Relaxed structures from a DFT study of the bcc Mo(110) / about 7 Å of melt-quenched Mo2O5 / bcc Mo(110) junction

They can include metastable forms and reference structures, such as a clean host or a free molecule. Learned potentials proposed many of the starting structures, and made any amorphous part.

The stack (Mo132O30, net moment 0.6 μB), relaxed in r2SCAN under constraints:
162
Lattice="8.9118 0 0 -4.4559 9.4524 0 0 0 39" pbc="T T F"
Mo 2.228 0 6.5
Mo 6.684 0 6.5
Mo 0 1.575 6.5
Mo 4.456 1.575 6.5
Mo 2.228 3.151 6.5
Mo 6.684 3.151 6.5
Mo 0 4.726 6.5
Mo 4.456 4.726 6.5
Mo -2.228 6.302 6.5
Mo 2.228 6.302 6.5
Mo 0 7.877 6.5
Mo 4.456 7.877 6.5
Mo 0 0 8.728
Mo 4.456 0 8.728
Mo 2.228 1.575 8.728
Mo 6.684 1.575 8.728
Mo 0 3.151 8.728
Mo 4.456 3.151 8.728
Mo -2.228 4.726 8.728
Mo 2.228 4.726 8.728
Mo 0 6.302 8.728
Mo 4.456 6.302 8.728
Mo -2.228 7.877 8.728
Mo 2.228 7.877 8.728
Mo -0.006 1.577 10.938
Mo 4.461 1.581 10.941
Mo 2.238 3.148 10.948
Mo -0.006 4.733 10.947
Mo 4.452 7.875 10.947
Mo 2.235 0.004 10.95
Mo 6.681 3.15 10.954
Mo 4.461 4.726 10.959
Mo -2.228 6.303 10.977
Mo 2.233 6.297 10.971
Mo -0.002 7.883 10.951
Mo 2.22 9.449 10.957
Mo 2.226 1.591 13.126
Mo -0.013 3.173 13.138
Mo 4.426 9.432 13.137
Mo 4.433 0.011 13.211
Mo 6.633 1.586 13.174
Mo 4.45 3.154 13.222
Mo 2.216 4.72 13.169
Mo 6.643 4.741 13.246
Mo -0.01 6.285 13.237
Mo 4.442 6.31 13.246
Mo -2.248 7.882 13.185
Mo 2.189 7.892 13.202
Mo -0.045 1.581 15.185
Mo 2.084 0.029 15.396
Mo 2.116 3.092 15.418
Mo 6.692 3.105 15.407
Mo -0.016 4.758 15.432
Mo 2.132 6.248 15.394
Mo -2.288 6.369 15.442
Mo 4.376 7.769 15.433
Mo -0.125 8.054 15.433
Mo 6.672 0.005 15.483
Mo 4.26 4.64 15.498
Mo 4.305 1.567 15.558
O 0.515 6.474 16.649
O 5.063 0.066 16.721
O 7.544 1.546 16.727
O -1.682 4.735 16.699
O 5.055 6.219 16.667
O 2.752 7.803 16.721
O 5.175 3.171 16.756
O -1.656 8.136 16.769
Mo 0.573 1.775 17.705
Mo 2.352 4.179 17.778
Mo 2.634 0.55 17.896
O -3.73 9.183 17.961
Mo 1.954 6.55 18.103
O 0.316 3.718 18.175
Mo 6.077 4.278 18.313
O 4.241 4.569 18.792
O 2.25 2.387 18.918
O 3.666 7.071 19.164
O 6.424 2.88 19.287
O -1.855 5.585 19.455
O 0.44 7.235 19.5
O 5.201 0.577 19.619
O -1.851 8.869 19.606
O -0.338 1.548 19.74
O 1.708 5.203 19.823
Mo -3.786 8.44 19.841
Mo 5.139 5.899 20.049
Mo 0.72 3.276 20.138
Mo 6.74 1.266 20.49
Mo -0.112 5.561 20.648
Mo 2.111 7.108 20.709
Mo -0.111 8.771 20.795
O 3.168 8.911 20.841
O -0.841 3.738 21.423
O 3.783 6.511 21.591
O 3.478 0.912 21.833
O 5.701 2.403 21.786
O 5.82 5.363 21.814
O -1.15 7.135 21.766
O -3.341 8.818 21.799
O 1.207 2.367 21.897
O 3.394 3.954 21.948
Mo 2.633 8.818 22.922
Mo 2.676 5.576 23.02
Mo 0.418 0.878 23.117
Mo 5.063 0.887 23.099
Mo 2.77 2.44 23.148
Mo 0.471 3.99 23.082
Mo 4.995 4.007 23.147
Mo 0.502 7.198 23.081
Mo 4.957 7.239 23.123
Mo -1.705 8.834 23.068
Mo 7.215 2.505 23.151
Mo -1.635 5.623 23.211
Mo 2.801 0.849 25.339
Mo 7.243 0.862 25.315
Mo 0.583 2.443 25.344
Mo 2.806 4.008 25.334
Mo 0.593 5.589 25.338
Mo 5.004 5.592 25.317
Mo -1.667 7.155 25.33
Mo 2.789 7.17 25.27
Mo -3.908 8.741 25.297
Mo 0.563 8.73 25.322
Mo 5.04 2.44 25.37
Mo -1.638 4.01 25.372
Mo 0.583 0.869 27.567
Mo 5.052 0.873 27.574
Mo 7.282 2.447 27.573
Mo 2.816 2.454 27.578
Mo 0.596 4.028 27.571
Mo 5.045 4.023 27.567
Mo -1.64 5.605 27.573
Mo 2.821 5.604 27.566
Mo 0.592 7.178 27.558
Mo 5.039 7.174 27.554
Mo 2.817 8.746 27.554
Mo -1.648 8.756 27.573
Mo 2.819 0.87 29.793
Mo 7.275 0.87 29.793
Mo 0.591 2.446 29.793
Mo 5.047 2.446 29.793
Mo -1.637 4.021 29.793
Mo 2.819 4.021 29.793
Mo 0.591 5.597 29.793
Mo 5.047 5.597 29.793
Mo -1.637 7.172 29.793
Mo 2.819 7.172 29.793
Mo -3.865 8.747 29.793
Mo 0.591 8.747 29.793
Mo 0.591 0.87 32.021
Mo 5.047 0.87 32.021
Mo 2.819 2.446 32.021
Mo 7.275 2.446 32.021
Mo 0.591 4.021 32.021
Mo 5.047 4.021 32.021
Mo -1.637 5.597 32.021
Mo 2.819 5.597 32.021
Mo 0.591 7.172 32.021
Mo 5.047 7.172 32.021
Mo -1.637 8.747 32.021
Mo 2.819 8.747 32.021

One of the parted halves (Mo60O9), relaxed in r2SCAN with the first 24 atoms held:
69
Lattice="8.9118 0 0 -4.4559 9.4524 0 0 0 39" pbc="T T F"
Mo 2.228 0 6.5
Mo 6.684 0 6.5
Mo 0 1.575 6.5
Mo 4.456 1.575 6.5
Mo 2.228 3.151 6.5
Mo 6.684 3.151 6.5
Mo 0 4.726 6.5
Mo 4.456 4.726 6.5
Mo -2.228 6.302 6.5
Mo 2.228 6.302 6.5
Mo 0 7.877 6.5
Mo 4.456 7.877 6.5
Mo 0 0 8.728
Mo 4.456 0 8.728
Mo 2.228 1.575 8.728
Mo 6.684 1.575 8.728
Mo 0 3.151 8.728
Mo 4.456 3.151 8.728
Mo -2.228 4.726 8.728
Mo 2.228 4.726 8.728
Mo 0 6.302 8.728
Mo 4.456 6.302 8.728
Mo -2.228 7.877 8.728
Mo 2.228 7.877 8.728
Mo 6.678 0.004 10.949
Mo 2.222 3.147 10.95
Mo -2.236 6.301 10.936
Mo 2.235 6.301 10.942
Mo -0.006 1.573 10.957
Mo 4.45 1.578 10.958
Mo 6.682 3.159 10.953
Mo -0.004 4.73 10.967
Mo 4.454 4.727 10.951
Mo -0.004 7.871 10.966
Mo 4.454 7.877 10.951
Mo -2.229 9.444 10.952
Mo -0.057 6.304 13.149
Mo 8.889 0.008 13.19
Mo 2.198 1.592 13.217
Mo 6.654 1.562 13.217
Mo 4.431 3.147 13.192
Mo -0.038 3.177 13.207
Mo 2.209 4.743 13.176
Mo 6.634 4.728 13.226
Mo 4.446 6.303 13.187
Mo -2.277 7.878 13.228
Mo 2.209 7.864 13.175
Mo -0.038 9.429 13.207
Mo 2.102 6.303 15.232
Mo 2.1 0.01 15.446
Mo 6.601 0.036 15.372
Mo 2.145 3.114 15.373
Mo 6.555 3.145 15.446
Mo -0.037 4.709 15.414
Mo -0.036 7.896 15.414
Mo -0.089 1.543 15.461
Mo 4.366 1.613 15.459
Mo 4.324 4.735 15.473
Mo -2.249 6.304 15.503
Mo 4.323 7.875 15.471
O 2.747 1.592 16.605
O 7.203 1.562 16.603
O 0.554 3.161 16.575
O 4.925 3.202 16.636
O -1.642 4.73 16.598
O 4.84 6.305 16.607
O -1.641 7.878 16.599
O -3.986 9.406 16.636
O 0.554 9.446 16.573

One of the parted halves (Mo72O21), relaxed in r2SCAN with the first 24 atoms held:
93
Lattice="8.9118 0 0 -4.4559 9.4524 0 0 0 39" pbc="T T F"
Mo 0.129 1.564 29.935
Mo 4.585 1.564 29.935
Mo 2.357 3.14 29.935
Mo 6.813 3.14 29.935
Mo 0.129 4.715 29.935
Mo 4.585 4.715 29.935
Mo -2.099 6.29 29.935
Mo 2.357 6.29 29.935
Mo 0.129 7.866 29.935
Mo 4.585 7.866 29.935
Mo -2.099 9.441 29.935
Mo 2.357 9.441 29.935
Mo 2.357 1.564 32.163
Mo 6.813 1.564 32.163
Mo 0.129 3.14 32.163
Mo 4.585 3.14 32.163
Mo -2.099 4.715 32.163
Mo 2.357 4.715 32.163
Mo 0.129 6.29 32.163
Mo 4.585 6.29 32.163
Mo -2.099 7.866 32.163
Mo 2.357 7.866 32.163
Mo -4.327 9.441 32.163
Mo 0.129 9.441 32.163
O 1.836 6.709 16.988
O 4.328 5.031 17.807
O 0.299 2.022 18.174
Mo 1.669 8.188 18.24
O 3.586 9.051 18.296
Mo 2.666 5.746 18.354
O 5.712 0.681 18.474
Mo -0.717 3.716 18.579
Mo 5.721 3.975 18.637
Mo 1.079 0.301 18.833
O -0.271 7.945 18.941
Mo 7.414 1.529 19.147
O 1.076 5.081 19.248
O 2.923 1.111 19.307
O -3.336 7.907 19.475
O -1.789 4.976 19.65
Mo 3.572 7.633 19.881
Mo 4.8 1.722 19.994
Mo 0.868 6.877 20.166
Mo -1.647 8.793 20.237
O 4.258 6.02 20.934
O 6.554 1.498 21.036
O 2.021 8.196 21.006
Mo 6.965 3.47 21.099
Mo 4.606 4.147 21.114
O 4.363 0.056 21.267
O -0.911 7.135 21.435
O 3.878 2.368 21.645
O 1.674 6.069 22.006
O -2.605 9.448 21.971
O 1.64 3.238 22.09
O -0.603 4.595 22.123
O 4.114 8.038 22.078
Mo 4.607 6.214 23.033
Mo 2.389 1.701 23.129
Mo 2.332 7.891 23.12
Mo 6.92 1.532 23.243
Mo 0.067 6.291 23.22
Mo -1.968 7.831 23.217
Mo 0.212 0.047 23.275
Mo 0.11 3.089 23.334
Mo 2.499 4.68 23.296
Mo 0.248 9.426 23.257
Mo 4.697 3.096 23.409
Mo -2.183 4.758 23.419
Mo 2.384 6.301 25.423
Mo 0.153 7.845 25.441
Mo 4.602 7.894 25.394
Mo -2.049 9.44 25.437
Mo 4.602 1.524 25.479
Mo 0.164 1.559 25.517
Mo 2.375 3.131 25.5
Mo 6.821 3.134 25.52
Mo 0.15 4.707 25.471
Mo 4.577 4.758 25.541
Mo -2.114 6.314 25.49
Mo 2.381 9.431 25.468
Mo 2.376 1.564 27.712
Mo 6.808 1.553 27.72
Mo 0.124 3.132 27.717
Mo 4.588 3.139 27.718
Mo -2.095 4.725 27.722
Mo 2.342 4.713 27.712
Mo 0.132 6.294 27.704
Mo 4.576 6.301 27.715
Mo -2.104 7.875 27.687
Mo 2.366 7.858 27.688
Mo -4.32 9.445 27.699
Mo 0.136 9.442 27.7

One of the parted halves (Mo72O21, net moment 1.4 μB), relaxed in r2SCAN with the first 24 atoms held:
93
Lattice="8.9118 0 0 -4.4559 9.4524 0 0 0 39" pbc="T T F"
Mo 0.129 1.564 29.935
Mo 4.585 1.564 29.935
Mo 2.357 3.14 29.935
Mo 6.813 3.14 29.935
Mo 0.129 4.715 29.935
Mo 4.585 4.715 29.935
Mo -2.099 6.29 29.935
Mo 2.357 6.29 29.935
Mo 0.129 7.866 29.935
Mo 4.585 7.866 29.935
Mo -2.099 9.441 29.935
Mo 2.357 9.441 29.935
Mo 2.357 1.564 32.163
Mo 6.813 1.564 32.163
Mo 0.129 3.14 32.163
Mo 4.585 3.14 32.163
Mo -2.099 4.715 32.163
Mo 2.357 4.715 32.163
Mo 0.129 6.29 32.163
Mo 4.585 6.29 32.163
Mo -2.099 7.866 32.163
Mo 2.357 7.866 32.163
Mo -4.327 9.441 32.163
Mo 0.129 9.441 32.163
O 1.867 6.73 16.975
O 4.351 5.067 17.812
O 0.258 2.116 18.173
Mo 1.695 8.188 18.223
O 3.554 9.099 18.251
Mo 2.684 5.751 18.352
O 5.693 0.69 18.504
Mo -0.697 3.801 18.549
Mo 5.727 3.999 18.65
Mo 1.052 0.409 18.885
O -0.202 7.926 18.923
Mo 7.395 1.544 19.062
O 1.067 5.094 19.239
O 2.918 1.152 19.304
O -3.317 7.961 19.521
O -1.772 5.002 19.663
Mo 3.637 7.637 19.858
Mo 4.737 1.723 20.004
Mo 0.904 6.871 20.174
Mo -1.577 8.772 20.256
O 4.282 6.029 20.921
O 6.622 1.512 20.972
O 2.082 8.187 20.981
Mo 6.917 3.494 21.081
Mo 4.556 4.148 21.123
O 4.433 0.052 21.279
O -0.849 7.11 21.421
O 3.826 2.361 21.66
O 1.859 0.031 21.978
O 1.681 6.074 22.002
O 1.629 3.257 22.099
O -0.615 4.589 22.118
O 4.145 8.036 22.088
Mo 4.613 6.216 23.034
Mo 2.378 1.715 23.14
Mo 2.348 7.893 23.114
Mo 6.928 1.53 23.221
Mo 0.065 6.296 23.215
Mo -1.963 7.848 23.218
Mo 0.218 0.054 23.277
Mo 0.103 3.1 23.337
Mo 2.5 4.695 23.303
Mo 0.263 9.43 23.269
Mo 4.701 3.089 23.401
Mo -2.184 4.757 23.414
Mo 2.386 6.303 25.424
Mo 0.158 7.845 25.441
Mo 4.605 7.893 25.392
Mo -2.047 9.441 25.437
Mo 4.604 1.526 25.482
Mo 0.162 1.56 25.518
Mo 2.375 3.134 25.504
Mo 6.82 3.135 25.518
Mo 0.148 4.707 25.472
Mo 4.58 4.756 25.537
Mo -2.109 6.317 25.487
Mo 2.386 9.433 25.466
Mo 2.376 1.565 27.714
Mo 6.809 1.554 27.721
Mo 0.123 3.134 27.717
Mo 4.589 3.14 27.717
Mo -2.095 4.725 27.721
Mo 2.343 4.714 27.713
Mo 0.133 6.296 27.704
Mo 4.577 6.303 27.715
Mo -2.103 7.874 27.685
Mo 2.367 7.858 27.688
Mo -4.32 9.448 27.699
Mo 0.137 9.444 27.699

One of the parted halves (Mo72O22), relaxed in r2SCAN with the first 24 atoms held:
94
Lattice="8.9118 0 0 -4.4559 9.4524 0 0 0 39" pbc="T T F"
Mo 2.228 0 6.5
Mo 6.684 0 6.5
Mo 0 1.575 6.5
Mo 4.456 1.575 6.5
Mo 2.228 3.151 6.5
Mo 6.684 3.151 6.5
Mo 0 4.726 6.5
Mo 4.456 4.726 6.5
Mo -2.228 6.302 6.5
Mo 2.228 6.302 6.5
Mo 0 7.877 6.5
Mo 4.456 7.877 6.5
Mo 0 0 8.728
Mo 4.456 0 8.728
Mo 2.228 1.575 8.728
Mo 6.684 1.575 8.728
Mo 0 3.151 8.728
Mo 4.456 3.151 8.728
Mo -2.228 4.726 8.728
Mo 2.228 4.726 8.728
Mo 0 6.302 8.728
Mo 4.456 6.302 8.728
Mo -2.228 7.877 8.728
Mo 2.228 7.877 8.728
Mo 4.459 1.582 10.941
Mo 2.226 3.15 10.934
Mo 6.675 0.003 10.959
Mo 0.005 1.573 10.955
Mo 6.679 3.152 10.951
Mo 0 4.722 10.961
Mo 4.464 4.732 10.968
Mo -2.229 6.303 10.955
Mo 2.224 6.306 10.961
Mo 0.001 7.871 10.966
Mo 4.464 7.878 10.96
Mo -2.224 9.446 10.958
Mo -0.004 0.012 13.197
Mo 2.226 1.584 13.155
Mo 6.703 1.554 13.162
Mo -0.02 3.162 13.167
Mo 4.453 3.156 13.165
Mo -2.221 4.733 13.218
Mo 2.234 4.764 13.177
Mo -0.049 6.304 13.182
Mo 4.493 6.292 13.203
Mo -2.241 7.873 13.224
Mo 2.265 7.851 13.2
Mo 0.005 9.432 13.218
Mo 4.472 1.566 15.306
Mo 2.154 3.2 15.3
Mo 2.179 6.272 15.26
Mo 0.069 1.678 15.409
Mo 6.652 3.036 15.381
Mo 0.108 7.886 15.421
Mo -2.292 9.417 15.389
Mo 4.529 4.599 15.483
Mo -0.001 4.778 15.467
Mo -2.215 6.28 15.485
Mo 4.415 7.917 15.508
Mo 2.268 9.38 15.458
O 3.749 6.244 16.6
O -1.38 8.052 16.712
O 3.23 3.745 16.934
O 1.245 8.599 16.991
O 7.643 2.241 17.13
O 4.169 1.261 17.262
Mo 0.022 0.266 17.505
Mo 2.433 2.024 17.537
O -0.256 4.795 17.517
O -2.695 6.081 17.563
Mo 6.767 4.164 17.722
Mo 6.036 0.913 17.899
Mo -2.819 7.974 18.122
Mo 4.304 5.916 18.586
O 1.799 0.481 18.755
O 5.866 2.68 18.777
O 1.383 3.064 18.783
O 2.401 5.685 18.946
O 7.5 0.198 18.993
Mo 0.734 4.952 19.311
O 4.858 0.181 19.45
O 0.078 6.802 19.632
O -1.608 4.542 19.773
Mo 5.383 4.305 19.913
Mo 0.28 0.215 20.071
O 3.643 3.36 20.51
Mo -3.208 7.614 20.547
Mo 0.087 8.301 20.595
Mo 1.83 3.252 20.701
O 4.607 5.976 20.725
O 0.973 1.651 21.179
O 0.991 4.785 21.272
O -1.58 8.355 21.386
O 1.302 8.277 21.773

One of the parted halves (Mo72O22, net moment 0.2 μB), relaxed in r2SCAN with the first 24 atoms held:
94
Lattice="8.9118 0 0 -4.4559 9.4524 0 0 0 39" pbc="T T F"
Mo 2.228 0 6.5
Mo 6.684 0 6.5
Mo 0 1.575 6.5
Mo 4.456 1.575 6.5
Mo 2.228 3.151 6.5
Mo 6.684 3.151 6.5
Mo 0 4.726 6.5
Mo 4.456 4.726 6.5
Mo -2.228 6.302 6.5
Mo 2.228 6.302 6.5
Mo 0 7.877 6.5
Mo 4.456 7.877 6.5
Mo 0 0 8.728
Mo 4.456 0 8.728
Mo 2.228 1.575 8.728
Mo 6.684 1.575 8.728
Mo 0 3.151 8.728
Mo 4.456 3.151 8.728
Mo -2.228 4.726 8.728
Mo 2.228 4.726 8.728
Mo 0 6.302 8.728
Mo 4.456 6.302 8.728
Mo -2.228 7.877 8.728
Mo 2.228 7.877 8.728
Mo 4.459 1.582 10.941
Mo 2.226 3.15 10.933
Mo 6.675 0.003 10.959
Mo 0.006 1.572 10.955
Mo 6.679 3.152 10.951
Mo -0.001 4.722 10.961
Mo 4.464 4.732 10.968
Mo -2.229 6.303 10.956
Mo 2.224 6.306 10.961
Mo 0.002 7.871 10.965
Mo 4.464 7.878 10.959
Mo -2.224 9.446 10.958
Mo -0.003 0.011 13.197
Mo 2.226 1.584 13.154
Mo 6.703 1.553 13.161
Mo -0.021 3.162 13.167
Mo 4.453 3.156 13.164
Mo -2.222 4.732 13.219
Mo 2.234 4.764 13.177
Mo -0.049 6.303 13.183
Mo 4.492 6.291 13.204
Mo -2.241 7.872 13.224
Mo 2.266 7.85 13.201
Mo 0.004 9.431 13.218
Mo 4.474 1.564 15.302
Mo 2.153 3.199 15.298
Mo 2.18 6.272 15.261
Mo 0.066 1.678 15.409
Mo 6.652 3.036 15.38
Mo 0.111 7.887 15.42
Mo -2.292 9.423 15.391
Mo 4.529 4.596 15.487
Mo -0.002 4.777 15.468
Mo -2.216 6.285 15.485
Mo 4.416 7.915 15.509
Mo 2.268 9.38 15.459
O 3.75 6.243 16.601
O -1.377 8.051 16.71
O 3.22 3.74 16.936
O 1.248 8.6 16.993
O 7.64 2.245 17.131
O 4.173 1.258 17.258
Mo 0.02 0.267 17.507
Mo 2.435 2.013 17.529
O -0.265 4.799 17.518
O -2.695 6.088 17.566
Mo 6.754 4.168 17.717
Mo 6.038 0.915 17.9
Mo -2.814 7.984 18.118
Mo 4.313 5.919 18.587
O 1.803 0.483 18.761
O 5.856 2.684 18.773
O 1.375 3.054 18.792
O 2.413 5.678 18.944
O 7.502 0.206 18.998
Mo 0.739 4.962 19.295
O 4.859 0.19 19.454
O 0.087 6.814 19.62
O -1.628 4.546 19.78
Mo 5.381 4.308 19.922
Mo 0.284 0.211 20.077
O 3.66 3.345 20.547
Mo -3.207 7.612 20.545
Mo 0.093 8.304 20.594
Mo 1.85 3.232 20.692
O 4.598 5.978 20.728
O 0.997 1.639 21.191
O 0.971 4.761 21.248
O -1.574 8.349 21.382
O 1.31 8.277 21.771

One of the parted halves (Mo60O8), relaxed in r2SCAN with the first 24 atoms held:
68
Lattice="8.9118 0 0 -4.4559 9.4524 0 0 0 39" pbc="T T F"
Mo 4.182 0.541 30.012
Mo 8.638 0.541 30.012
Mo 1.955 2.116 30.012
Mo 6.41 2.116 30.012
Mo -0.273 3.692 30.012
Mo 4.182 3.692 30.012
Mo 1.955 5.267 30.012
Mo 6.41 5.267 30.012
Mo -0.273 6.843 30.012
Mo 4.182 6.843 30.012
Mo -2.501 8.418 30.012
Mo 1.955 8.418 30.012
Mo 1.955 0.541 32.24
Mo 6.41 0.541 32.24
Mo -0.273 2.116 32.24
Mo 4.182 2.116 32.24
Mo 1.955 3.692 32.24
Mo 6.41 3.692 32.24
Mo -0.273 5.267 32.24
Mo 4.182 5.267 32.24
Mo -2.501 6.843 32.24
Mo 1.955 6.843 32.24
Mo -0.273 8.418 32.24
Mo 4.182 8.418 32.24
O 8.185 0.541 22.144
O 5.873 2.098 22.14
O -0.611 3.688 22.108
O 3.526 3.688 22.142
O 5.871 5.279 22.139
O -0.73 6.834 22.143
O 3.557 0.502 22.165
O 3.555 6.874 22.167
Mo 6.5 0.589 23.349
Mo -0.134 2.114 23.285
Mo 4.222 2.109 23.269
Mo 6.538 3.69 23.259
Mo -0.134 5.26 23.286
Mo 4.222 5.268 23.269
Mo -2.411 6.79 23.349
Mo -0.192 8.403 23.279
Mo 4.266 8.425 23.281
Mo 2.021 0.513 23.446
Mo 2.024 3.69 23.426
Mo 2.02 6.869 23.447
Mo 1.978 2.117 25.534
Mo 6.453 2.106 25.499
Mo 4.232 3.69 25.533
Mo -2.459 5.272 25.5
Mo 1.978 5.26 25.533
Mo -2.466 8.423 25.533
Mo 1.99 8.406 25.533
Mo 4.221 0.543 25.56
Mo 8.66 0.526 25.574
Mo -0.256 3.69 25.564
Mo 4.22 6.836 25.56
Mo -0.253 6.855 25.574
Mo 1.953 0.536 27.795
Mo 6.408 0.545 27.797
Mo -0.271 2.116 27.776
Mo 4.188 2.119 27.765
Mo 1.955 3.693 27.798
Mo 6.41 3.692 27.8
Mo -0.271 5.266 27.777
Mo 4.188 5.264 27.765
Mo -2.504 6.841 27.798
Mo 1.952 6.85 27.794
Mo -0.269 8.42 27.779
Mo 4.187 8.414 27.779

One of the parted halves (Mo65O13), relaxed in r2SCAN with the first 24 atoms held:
78
Lattice="8.9118 0 0 -4.4559 9.4524 0 0 0 39" pbc="T T F"
Mo 2.228 0 6.5
Mo 6.684 0 6.5
Mo 0 1.575 6.5
Mo 4.456 1.575 6.5
Mo 2.228 3.151 6.5
Mo 6.684 3.151 6.5
Mo 0 4.726 6.5
Mo 4.456 4.726 6.5
Mo -2.228 6.302 6.5
Mo 2.228 6.302 6.5
Mo 0 7.877 6.5
Mo 4.456 7.877 6.5
Mo 0 0 8.728
Mo 4.456 0 8.728
Mo 2.228 1.575 8.728
Mo 6.684 1.575 8.728
Mo 0 3.151 8.728
Mo 4.456 3.151 8.728
Mo -2.228 4.726 8.728
Mo 2.228 4.726 8.728
Mo 0 6.302 8.728
Mo 4.456 6.302 8.728
Mo -2.228 7.877 8.728
Mo 2.228 7.877 8.728
Mo -0.001 1.578 10.948
Mo 2.228 6.28 10.95
Mo 0.001 7.88 10.949
Mo 4.444 7.875 10.949
Mo 4.453 1.579 10.952
Mo 2.24 3.132 10.951
Mo 6.681 3.129 10.961
Mo -0.022 4.721 10.957
Mo 4.473 4.713 10.963
Mo -2.231 6.291 10.966
Mo -2.218 9.447 10.954
Mo 2.221 9.44 10.964
Mo 2.224 4.715 13.135
Mo 4.437 0.006 13.233
Mo 2.214 1.587 13.161
Mo 6.651 1.6 13.203
Mo -0.009 3.128 13.152
Mo 4.459 3.152 13.227
Mo -0.007 6.285 13.196
Mo 4.442 6.317 13.207
Mo -2.238 7.89 13.171
Mo 2.194 7.926 13.19
Mo 4.446 9.439 13.153
Mo 6.653 4.734 13.271
Mo -0.025 1.532 15.311
Mo 2.143 6.303 15.281
Mo 2.142 3.146 15.437
Mo 0.007 4.799 15.403
Mo -2.259 6.318 15.351
Mo 4.419 7.79 15.391
Mo 2.232 9.342 15.435
Mo -2.346 9.431 15.401
Mo 4.367 1.517 15.499
Mo 6.814 3.039 15.479
Mo 4.296 4.668 15.475
Mo -0.151 7.962 15.502
O -1.625 4.822 16.673
O 0.619 6.292 16.702
O 2.852 7.68 16.666
O 5.064 0.07 16.757
O 5.17 6.303 16.758
O 5.36 3.288 16.909
O -1.629 8.318 16.958
O -0.899 2.065 17.136
Mo 2.293 5.432 17.602
Mo 0.872 2.163 17.808
Mo 3.526 3.301 17.803
Mo 3.19 0.629 17.909
Mo 5.665 4.853 18.128
O 1.518 3.779 18.546
O 1.505 0.75 18.826
O 3.816 5.158 18.838
O 4.131 1.746 18.992
O 6.547 4.584 19.519

One of the parted halves (Mo67O17), relaxed in r2SCAN with the first 24 atoms held:
84
Lattice="8.9118 0 0 -4.4559 9.4524 0 0 0 39" pbc="T T F"
Mo 2.819 0.87 29.793
Mo 7.275 0.87 29.793
Mo 0.591 2.446 29.793
Mo 5.047 2.446 29.793
Mo -1.637 4.021 29.793
Mo 2.819 4.021 29.793
Mo 0.591 5.597 29.793
Mo 5.047 5.597 29.793
Mo -1.637 7.172 29.793
Mo 2.819 7.172 29.793
Mo -3.865 8.747 29.793
Mo 0.591 8.747 29.793
Mo 0.591 0.87 32.021
Mo 5.047 0.87 32.021
Mo 2.819 2.446 32.021
Mo 7.275 2.446 32.021
Mo 0.591 4.021 32.021
Mo 5.047 4.021 32.021
Mo -1.637 5.597 32.021
Mo 2.819 5.597 32.021
Mo 0.591 7.172 32.021
Mo 5.047 7.172 32.021
Mo -1.637 8.747 32.021
Mo 2.819 8.747 32.021
O 3.971 7.234 18.916
O 0.716 7.729 19.029
O -2.092 5.706 19.11
O 1.313 5.411 19.515
O -1.768 8.78 19.577
O 5.568 0.76 19.817
Mo -0.442 6.314 19.835
Mo -3.547 8.397 19.934
O -0.62 2.525 20.001
Mo 5.213 6.225 20.007
Mo 2.092 7.23 20.43
Mo 0.551 4.064 20.606
Mo 0.055 8.843 20.576
O 3.269 8.912 20.731
Mo 7.088 1.382 20.794
O 3.66 6.503 21.438
O -1.02 6.956 21.647
O 3.482 0.794 21.835
O 5.7 2.493 21.804
O 5.718 5.474 21.838
O 1.156 2.468 21.894
O 3.369 3.933 21.85
O -0.995 4.108 21.942
O -3.331 8.841 21.871
Mo 2.619 8.812 22.811
Mo 2.615 5.563 22.905
Mo 4.942 7.135 23.034
Mo 0.383 0.917 23.109
Mo 5.057 0.876 23.099
Mo 2.75 2.472 23.115
Mo 4.924 4.03 23.117
Mo 0.526 7.206 23.064
Mo -1.711 8.807 23.139
Mo 7.178 2.515 23.212
Mo -1.687 5.649 23.169
Mo 0.522 3.987 23.263
Mo 2.811 7.171 25.222
Mo 2.796 0.841 25.313
Mo 7.249 0.855 25.336
Mo 2.819 4.003 25.329
Mo 0.582 5.626 25.349
Mo 5.002 5.599 25.297
Mo -3.922 8.743 25.287
Mo 0.595 8.731 25.29
Mo 0.58 2.426 25.388
Mo 5.024 2.44 25.361
Mo -1.658 4.043 25.405
Mo -1.664 7.18 25.354
Mo 0.592 0.865 27.571
Mo 5.043 0.872 27.571
Mo 7.276 2.447 27.584
Mo 2.819 2.45 27.584
Mo 0.604 4.027 27.581
Mo 5.039 4.025 27.573
Mo -1.643 5.608 27.569
Mo 2.824 5.614 27.556
Mo 0.606 7.18 27.556
Mo 5.035 7.176 27.552
Mo -1.635 8.749 27.555
Mo 2.813 8.747 27.554
